Relaxed structures: Cmc21 Ge2ON2(100) on Pn-3m Cu2O(111)

2 cells of Ge2ON2(100) on 2 of Cu2O(111), with [010] along [10-1]; the film is strained by +4.3% and +1.6% in the plane and −1.2% along its normal. The learned potential PET-MAD placed the film on the substrate, for up to three pairs of terminations. DFT then relaxed up to 6 Å on each side of the interface, with the rest of the substrate held and the rest of the film rigid, and the same atoms of each slab alone.

The interface (72 Cu, 32 Ge, 32 N and 52 O atoms), relaxed in r2SCAN+rVV10:
188
Lattice="5.996 0 0 0 10.3853 0 0 0 53.76" pbc="T T F"
O 3 1.224 7.02
O 0.002 6.417 7.02
Cu 1.522 0.423 7.676
Cu 4.491 0.457 7.69
Cu 2.971 2.905 7.686
Cu 1.493 5.65 7.69
Cu 4.52 5.616 7.676
Cu 5.969 8.097 7.686
Cu 0.071 2.359 7.912
Cu 3.069 7.552 7.912
O 2.999 4.689 8.175
O 0.001 9.882 8.175
O 5.981 3.45 9.462
O 2.983 8.642 9.462
Cu 3.003 4.962 10.013
Cu 5.989 5.174 10.04
Cu 0.005 10.155 10.013
Cu 2.991 10.367 10.04
Cu 1.473 2.615 10.142
Cu 4.501 2.601 10.128
Cu 1.503 7.794 10.128
Cu 4.471 7.808 10.142
O 2.986 1.71 10.649
O 5.984 6.903 10.649
O 0 0 11.847
O 2.998 5.193 11.847
Cu 0 1.731 12.459
Cu 2.998 1.731 12.459
Cu 1.499 4.327 12.459
Cu 4.497 4.327 12.459
Cu 0 6.923 12.459
Cu 2.998 6.923 12.459
Cu 1.499 9.52 12.459
Cu 4.497 9.52 12.459
O 0 3.462 13.07
O 2.998 8.654 13.07
O 2.998 1.731 14.294
O 0 6.923 14.294
Cu 1.499 0.865 14.906
Cu 4.497 0.865 14.906
Cu 0 3.462 14.906
Cu 2.998 3.462 14.906
Cu 1.499 6.058 14.906
Cu 4.497 6.058 14.906
Cu 0 8.654 14.906
Cu 2.998 8.654 14.906
O 0 0 15.518
O 2.998 5.193 15.518
O 0 3.462 16.742
O 2.998 8.654 16.742
Cu 0 0 17.354
Cu 2.998 0 17.354
Cu 1.499 2.596 17.354
Cu 4.497 2.596 17.354
Cu 0 5.193 17.354
Cu 2.998 5.193 17.354
Cu 1.499 7.789 17.354
Cu 4.497 7.789 17.354
O 2.998 1.731 17.966
O 0 6.923 17.966
O 0 0 19.19
O 2.998 5.193 19.19
Cu 0 1.731 19.802
Cu 2.998 1.731 19.802
Cu 1.499 4.327 19.802
Cu 4.497 4.327 19.802
Cu 0 6.923 19.802
Cu 2.998 6.923 19.802
Cu 1.499 9.52 19.802
Cu 4.497 9.52 19.802
O 0 3.462 20.414
O 2.998 8.654 20.414
O 2.998 1.731 21.638
O 0 6.923 21.638
Cu 1.499 0.865 22.25
Cu 4.497 0.865 22.25
Cu 0 3.462 22.25
Cu 2.998 3.462 22.25
Cu 1.499 6.058 22.25
Cu 4.497 6.058 22.25
Cu 0 8.654 22.25
Cu 2.998 8.654 22.25
O 0.002 0.005 22.819
O 3 5.189 22.827
O 5.898 3.323 24.075
O 3.052 8.766 24.083
Cu 5.978 5.098 24.575
Cu 2.902 5.179 24.648
Cu 1.59 7.815 24.649
Cu 4.538 7.821 24.611
Cu 5.965 10.315 24.641
Cu 2.942 0.053 24.849
Cu 1.37 2.47 24.833
Cu 4.368 2.552 24.8
O 0.068 6.88 25.039
O 2.897 1.735 25.566
O 5.807 10.157 26.435
O 2.781 5.191 26.452
Cu 5.848 1.598 26.932
Cu 5.71 6.783 26.851
Cu 1.341 4.189 27.018
Cu 4.374 4.275 26.957
Cu 2.722 6.942 27.067
Cu 1.229 9.243 27.074
Cu 4.221 9.382 27.128
Cu 2.84 2.324 27.452
O 5.843 3.333 27.519
O 2.669 8.591 28.016
O 4.127 0.94 28.095
O 4.639 6.213 28.198
Ge 2.578 3.243 29.629
Ge 4.276 0.695 29.836
Ge 2.654 8.44 29.849
Ge 4.38 5.867 29.882
N 4.152 4.097 30.23
N 2.731 6.666 30.2
N 4.246 9.272 30.198
N 2.745 1.541 30.373
N 5.733 1.482 30.642
N 1.187 4.077 30.602
N 1.211 9.285 30.61
N 5.75 6.663 30.829
Ge 5.573 3.266 31.045
Ge 1.332 0.681 31.09
Ge 1.373 5.82 31.11
Ge 5.623 8.456 31.11
O 1.748 0.934 32.77
O 5.241 3.576 32.75
O 1.843 6.131 32.775
O 5.229 8.845 32.773
Ge 1.365 0.539 34.414
Ge 5.588 3.135 34.42
Ge 1.365 5.732 34.414
Ge 5.588 8.328 34.42
N 5.713 1.33 34.721
N 1.231 3.93 34.739
N 5.713 6.522 34.721
N 1.231 9.123 34.739
N 2.716 1.33 35.407
N 4.228 3.93 35.388
N 2.716 6.522 35.407
N 4.228 9.122 35.388
Ge 4.364 0.538 35.714
Ge 2.59 3.134 35.707
Ge 4.364 5.731 35.714
Ge 2.59 8.327 35.707
O 4.859 0.923 37.361
O 2.159 3.527 37.361
O 4.859 6.116 37.361
O 2.159 8.72 37.361
Ge 4.363 0.539 39.01
Ge 2.59 3.135 39.016
Ge 4.363 5.732 39.01
Ge 2.59 8.328 39.016
N 2.715 1.33 39.316
N 4.229 3.93 39.335
N 2.715 6.522 39.316
N 4.229 9.123 39.335
N 5.714 1.33 40.003
N 1.23 3.93 39.984
N 5.714 6.522 40.003
N 1.23 9.122 39.984
Ge 1.365 0.538 40.31
Ge 5.588 3.134 40.303
Ge 1.365 5.731 40.31
Ge 5.588 8.327 40.303
O 1.77 0.955 41.967
O 5.156 3.503 41.963
O 1.77 6.148 41.967
O 5.156 8.696 41.963
Ge 1.375 0.561 43.634
Ge 5.652 3.212 43.622
Ge 1.375 5.754 43.634
Ge 5.652 8.405 43.622
N 1.281 3.967 43.935
N 1.281 9.16 43.935
N 5.767 1.421 44.047
N 5.767 6.614 44.047
Ge 4.269 0.559 44.471
N 2.733 1.425 44.54
N 4.237 3.995 44.51
Ge 4.269 5.752 44.471
N 2.733 6.617 44.54
N 4.237 9.188 44.51
Ge 2.564 3.23 45.152
Ge 2.564 8.423 45.152
O 2.324 3.504 46.748
O 2.324 8.697 46.748

The strained slab of Cmc21 Ge2ON2(100) alone (32 Ge, 32 N and 16 O atoms), relaxed in r2SCAN+rVV10:
80
Lattice="5.996 0 0 0 10.3853 0 0 0 32" pbc="T T F"
O 4.712 0.984 6.656
O 4.707 6.198 6.66
Ge 4.392 0.666 8.229
Ge 4.391 5.86 8.229
N 2.701 1.427 8.852
Ge 2.666 3.183 8.881
N 4.196 4.062 8.863
N 2.7 6.618 8.852
Ge 2.664 8.374 8.88
N 4.193 9.255 8.867
N 1.171 4.054 9.33
N 1.17 9.245 9.329
N 5.653 1.4 9.492
N 5.651 6.591 9.494
Ge 5.563 3.191 9.745
Ge 5.561 8.384 9.745
Ge 1.292 0.651 9.754
Ge 1.292 5.845 9.755
O 1.829 0.95 11.41
O 5.208 3.629 11.414
O 1.829 6.142 11.41
O 5.208 8.822 11.414
Ge 1.374 0.568 13.058
Ge 5.597 3.164 13.065
Ge 1.374 5.76 13.058
Ge 5.597 8.356 13.065
N 5.722 1.358 13.365
N 1.24 3.959 13.384
N 5.722 6.551 13.365
N 1.24 9.151 13.384
N 4.237 3.958 14.033
N 4.237 9.151 14.033
N 2.725 1.358 14.051
N 2.725 6.551 14.051
Ge 4.372 0.567 14.359
Ge 2.599 3.163 14.352
Ge 4.372 5.759 14.359
Ge 2.599 8.356 14.352
O 4.868 0.952 16.006
O 2.168 3.556 16.006
O 4.868 6.144 16.006
O 2.168 8.748 16.006
Ge 4.372 0.568 17.654
Ge 2.599 3.164 17.661
Ge 4.372 5.76 17.654
Ge 2.599 8.356 17.661
N 2.724 1.358 17.961
N 4.237 3.959 17.98
N 2.724 6.551 17.961
N 4.237 9.151 17.98
N 5.723 1.358 18.647
N 1.239 3.958 18.629
N 5.723 6.551 18.647
N 1.239 9.151 18.629
Ge 5.597 3.163 18.948
Ge 5.597 8.356 18.948
Ge 1.374 0.567 18.954
Ge 1.374 5.759 18.954
O 1.779 0.984 20.612
O 5.165 3.531 20.607
O 1.779 6.176 20.612
O 5.165 8.724 20.607
Ge 1.384 0.59 22.279
Ge 5.661 3.24 22.267
Ge 1.384 5.782 22.279
Ge 5.661 8.433 22.267
N 1.29 3.996 22.58
N 1.29 9.189 22.58
N 5.776 1.45 22.692
N 5.776 6.643 22.692
Ge 4.277 0.587 23.116
Ge 4.277 5.78 23.116
N 2.741 1.453 23.184
N 4.245 4.024 23.155
N 2.741 6.646 23.184
N 4.245 9.216 23.155
Ge 2.573 3.259 23.797
Ge 2.573 8.451 23.797
O 2.333 3.533 25.393
O 2.333 8.725 25.393
